Relaxed surfaces of Ti2VIn (Cmcm)

Miller indices refer to the conventional cell with roughly a = 6.0 Å, b = 9.6 Å, c = 4.7 Å. A slab's termination, or an adsorbate's site, needn't be the most stable one. Unless it was free, the lattice is the bulk crystal's, which may come from another functional.

A (110) slab (4 In, 8 Ti and 4 V atoms), relaxed in RPBE:
16
Lattice="4.703 0 0 0 5.8551 0 0 0 23.4479" pbc="T T F"
In 3.527 4.441 7.189
Ti 3.527 1.542 7.394
Ti 1.176 5.771 8.328
V 1.176 2.549 8.515
V 3.527 0.603 9.7
Ti 3.527 3.25 9.778
Ti 1.176 1.581 10.919
In 1.176 4.599 10.906
In 3.527 2.19 12.542
Ti 3.527 5.207 12.529
V 1.176 0.331 13.748
Ti 1.176 3.539 13.669
V 3.527 4.24 14.932
Ti 3.527 1.018 15.12
Ti 1.176 5.247 16.054
In 1.176 2.348 16.259

A (110) slab with H added as an adsorbate (1 H, 8 In, 16 Ti and 8 V atoms, net moment 0.5 μB), relaxed in RPBE with the first 16 atoms held:
33
Lattice="4.703 5.8551 0 -4.703 5.8551 0 0 0 23.4479" pbc="T T F"
In -1.176 4.441 5.939
In 3.527 4.441 5.939
Ti -1.176 1.542 6.144
Ti -1.176 7.397 6.144
Ti -3.527 5.771 7.078
Ti 1.176 5.771 7.078
V 1.176 2.549 7.265
V 1.176 8.404 7.265
Ti -1.176 3.25 8.528
V -1.176 6.458 8.45
V 3.527 6.458 8.45
Ti -1.176 9.105 8.528
Ti 1.176 1.581 9.669
In -3.527 4.599 9.656
In 1.176 4.599 9.656
Ti 1.176 7.437 9.669
In -1.175 2.204 11.294
Ti -1.176 5.209 11.284
Ti 3.527 5.221 11.282
In -1.176 8.055 11.286
Ti 1.169 3.532 12.419
Ti 1.184 9.386 12.419
V -3.532 6.18 12.499
V 1.176 6.181 12.502
V -1.18 4.207 13.694
V -1.175 10.087 13.69
Ti -1.18 6.861 13.858
Ti 3.524 6.888 13.86
Ti -3.503 5.237 14.788
Ti 1.161 5.237 14.786
In 1.186 2.344 14.996
In 1.158 8.199 14.997
H -1.237 5.394 15.142
